Relaxed surfaces of SbSc8K7Se18 (C2/m)

Miller indices refer to the conventional cell with roughly a = 20.6 Å, b = 11.9 Å, c = 7.9 Å, beta = 106.7°. A slab's termination, or an adsorbate's site, needn't be the most stable one. Unless it was free, the lattice is the bulk crystal's, which may come from another functional.

A (30-1) slab (28 K, 4 Sb, 32 Sc and 72 Se atoms), relaxed in r2SCAN+rVV10:
136
Lattice="11.7778 0 0 0 26.6475 0 0 0 24.843" pbc="T T F"
Se 5.889 7.125 7.601
K 3.842 4.475 7.719
K 7.936 4.475 7.719
Se 1.953 7.072 7.735
Se 9.824 7.072 7.735
K 0 13.195 7.718
Se 5.889 15.875 7.687
K 3.741 21.95 7.682
K 8.037 21.95 7.682
Se 5.889 24.717 7.75
Se 1.956 24.888 7.676
Se 9.822 24.888 7.676
Se 1.969 15.813 7.765
Se 9.809 15.813 7.765
K 3.962 13.289 7.905
K 7.816 13.289 7.905
Se 5.889 1.78 8.222
Se 1.93 19.407 8.222
Se 9.848 19.407 8.222
Se 5.889 19.481 8.181
Se 1.971 1.727 8.296
Se 9.807 1.727 8.296
Sc 3.883 8.694 8.28
Sc 7.895 8.694 8.28
Sc 0 8.75 8.303
Se 1.976 10.648 8.268
Se 9.802 10.648 8.268
Se 5.889 10.658 8.335
Sc 0 17.508 8.331
Sc 3.943 17.528 8.287
Sc 7.835 17.528 8.287
Sc 4.014 26.509 8.345
Sc 7.764 26.509 8.345
Sb 0 26.509 8.376
K 1.985 6.059 10.766
K 9.793 6.059 10.766
K 1.935 23.83 10.799
K 5.889 23.818 10.849
K 9.843 23.83 10.799
Se 0 8.669 10.914
Se 3.948 8.71 10.912
Se 7.83 8.71 10.912
K 2.021 15.044 10.919
K 9.757 15.044 10.919
Se 0 17.551 10.931
Se 3.973 17.569 10.882
Se 7.804 17.569 10.882
Sc 2.002 19.389 10.864
Sc 9.776 19.389 10.864
Sc 5.889 19.482 10.899
Se 0 26.436 10.945
Se 3.939 26.439 10.922
Se 7.839 26.439 10.922
Sc 5.889 1.738 11.02
Sc 2.007 1.752 11.049
Sc 9.771 1.752 11.049
Sc 1.922 10.615 11.008
Sb 5.889 10.625 11.018
Sc 9.856 10.615 11.008
Se 0 3.519 11.145
Se 3.946 3.576 11.101
Se 7.832 3.576 11.101
Se 0 12.468 11.148
Se 0 21.278 11.144
Se 3.915 21.322 11.087
Se 7.863 21.322 11.087
Se 3.947 12.437 11.18
Se 7.831 12.437 11.18
Se 1.943 1.595 13.742
Se 9.835 1.595 13.742
Se 5.889 1.652 13.698
Se 5.889 10.541 13.699
Se 1.942 19.383 13.663
Se 5.889 19.351 13.695
Se 9.836 19.383 13.663
Sc 0 3.434 13.823
Sc 3.882 3.419 13.794
Sc 7.896 3.419 13.794
Se 1.974 10.497 13.756
Se 9.804 10.497 13.756
Sb 0 21.194 13.825
Sc 3.967 21.204 13.835
Sc 7.811 21.204 13.835
Se 1.95 5.38 13.921
Se 5.889 5.383 13.898
Se 9.828 5.38 13.921
Sc 0 12.337 13.944
Se 5.889 14.269 13.912
K 3.868 16.775 13.924
K 7.91 16.775 13.924
Se 1.941 23.109 13.931
Se 5.889 23.15 13.929
Se 9.837 23.109 13.931
K 0 8.001 13.994
K 3.954 7.989 14.044
K 7.824 7.989 14.044
Sc 3.887 12.43 13.979
Sc 7.891 12.43 13.979
Se 1.915 14.25 13.961
Se 9.862 14.25 13.961
K 3.904 25.761 14.077
K 7.874 25.761 14.077
Se 3.918 3.444 16.547
Se 7.86 3.444 16.547
Sc 1.875 5.31 16.498
Sb 5.889 5.31 16.467
Sc 9.903 5.31 16.498
Sc 5.889 14.311 16.512
Se 0 21.161 16.508
Sc 5.889 23.069 16.54
Se 0 3.391 16.621
Se 3.959 12.412 16.621
Se 7.819 12.412 16.621
Sc 1.946 14.291 16.556
Sc 9.832 14.291 16.556
Se 3.913 21.171 16.575
Se 7.865 21.171 16.575
Sc 2.006 23.125 16.563
Sc 9.772 23.125 16.563
Se 0 12.338 16.662
K 1.927 18.53 16.938
K 9.851 18.53 16.938
K 2.047 0.697 17.124
K 9.731 0.697 17.124
Se 0 7.102 17.093
Se 3.92 16.006 17.078
Se 7.858 16.006 17.078
K 5.889 18.624 17.125
Se 3.935 24.747 17.108
Se 7.842 24.747 17.108
Se 3.933 6.931 17.167
Se 7.845 6.931 17.167
K 2.148 9.87 17.161
K 9.63 9.87 17.161
Se 0 15.944 17.156
Se 0 24.694 17.242

A (20-1) slab (14 K, 2 Sb, 16 Sc and 36 Se atoms), relaxed in r2SCAN+rVV10 with the first 25 atoms held:
68
Lattice="11.7778 0 0 -5.8889 11.0023 0 0 0 29.7289" pbc="T T F"
K 1.908 1.842 12.464
K 5.889 1.842 12.464
K 9.869 1.842 12.464
Se -1.969 10.431 13.343
Se 1.969 10.431 13.343
Se 5.889 10.41 13.399
Sc -3.889 8.498 13.603
Sc 3.889 8.498 13.603
Sc 0 8.574 13.595
Se -1.929 6.697 13.941
Se 1.929 6.697 13.941
Se 5.889 6.719 13.953
K 3.896 4.362 14.864
K 7.882 4.362 14.864
Se 1.94 1.842 15.724
Se 9.838 1.842 15.724
Se 5.889 1.888 15.707
Sb 0 0 16.006
Sc 3.977 0 16.006
Sc 7.801 0 16.006
Se 0 9.114 16.306
Se -3.949 9.161 16.288
Se 3.949 9.161 16.288
K -1.993 6.64 17.148
K 1.993 6.64 17.148
K 4.196 7.774 7.777
Se -1.976 5.41 8.644
Se 5.951 5.413 8.643
Se 2.011 5.472 8.661
Se 9.829 1.847 9.115
Se 1.944 1.937 9.051
Se 5.861 1.758 9.182
Sc 7.791 3.614 9.241
Sc 4.014 3.672 9.236
Sb -0.033 3.678 9.26
K -2.134 10.261 9.837
K 1.999 10.376 10.095
Se -0.006 7.991 10.93
Se 3.972 8.013 10.947
Se -3.971 7.975 10.954
Sc -2.007 6.239 11.308
Sc 1.997 6.24 11.303
Sc 5.911 6.164 11.349
Se 0.003 4.335 11.74
Se 3.921 4.297 11.718
Se 7.864 4.273 11.721
Se 0.007 4.243 17.883
Se 3.977 4.279 17.959
Se 7.821 4.252 17.951
Sc 5.878 2.405 18.436
Sc 9.788 2.487 18.436
Sc 2.025 2.481 18.452
Se 0.006 0.576 18.628
Se 7.874 0.549 18.719
Se 3.927 0.568 18.664
K 4.045 9.04 19.517
K -0.04 9.182 19.623
K -3.942 9.204 19.803
Sc 0.04 4.97 20.374
Sc 7.834 4.989 20.43
Se -1.953 6.758 20.436
Sc 3.934 4.972 20.455
Se 1.972 6.802 20.452
Se 5.901 6.741 20.656
Se 1.958 3.178 20.979
Se 5.875 3.16 21.011
Se 9.867 3.186 20.995
K 7.889 1.059 22.011

A (100) slab (14 K, 2 Sb, 16 Sc and 36 Se atoms), relaxed in r2SCAN+rVV10:
68
Lattice="7.985 0 0 0 11.7778 0 0 0 34.8668" pbc="T T F"
Se 4.962 1.969 7.65
Se 4.962 9.809 7.65
Se 3.244 5.889 8.097
K 0.011 2.211 8.783
K 0.011 9.567 8.783
Sc 4.367 0 9.278
Sc 4.241 3.663 9.375
Sc 4.241 8.115 9.375
Se 2.884 5.889 10.47
Se 2.901 1.888 10.696
Se 2.901 9.89 10.696
Se 6.273 3.833 10.947
Se 6.273 7.945 10.947
Se 6.327 0 10.961
K 1.093 0 12.541
K 1.1 3.949 12.536
K 1.1 7.828 12.536
Sc 5.147 1.928 12.576
Sc 5.147 9.85 12.576
Sb 5.189 5.889 12.671
Se 3.975 0 14.026
Se 3.963 3.829 14.064
Se 3.963 7.948 14.064
Se 7.199 1.964 14.28
Se 7.199 9.814 14.28
Se 7.212 5.889 14.351
Sc 6.085 0 15.852
K 2.074 1.971 15.919
Sc 6.022 3.886 15.861
Sc 6.022 7.892 15.861
K 2.074 9.807 15.919
Se 4.942 1.925 17.337
Se 4.906 5.889 17.283
Se 4.942 9.853 17.337
Se 0.133 3.964 17.53
Se 0.133 7.814 17.53
Se 0.169 0 17.583
K 3.002 3.918 18.948
K 3.002 7.86 18.948
Sc 7.039 2.003 19.005
Sc 6.975 5.889 19.015
Sc 7.039 9.775 19.005
Se 5.848 0 20.516
Se 5.862 3.925 20.587
Se 5.862 7.853 20.587
Se 1.113 2.059 20.803
Se 1.101 5.889 20.841
Se 1.113 9.718 20.803
Sb 7.872 0 22.196
K 3.976 1.94 22.331
Sc 7.914 3.961 22.291
K 3.982 5.889 22.326
Sc 7.914 7.817 22.291
K 3.976 9.838 22.331
Se 6.788 2.056 23.92
Se 6.734 5.889 23.906
Se 6.788 9.722 23.92
Se 2.175 4.001 24.17
Se 2.175 7.777 24.17
Se 2.192 0 24.397
Sc 0.835 2.226 25.492
Sc 0.835 9.551 25.492
Sc 0.708 5.889 25.589
K 5.065 3.678 26.084
K 5.065 8.1 26.084
Se 1.831 0 26.77
Se 0.114 3.92 27.217
Se 0.114 7.858 27.217
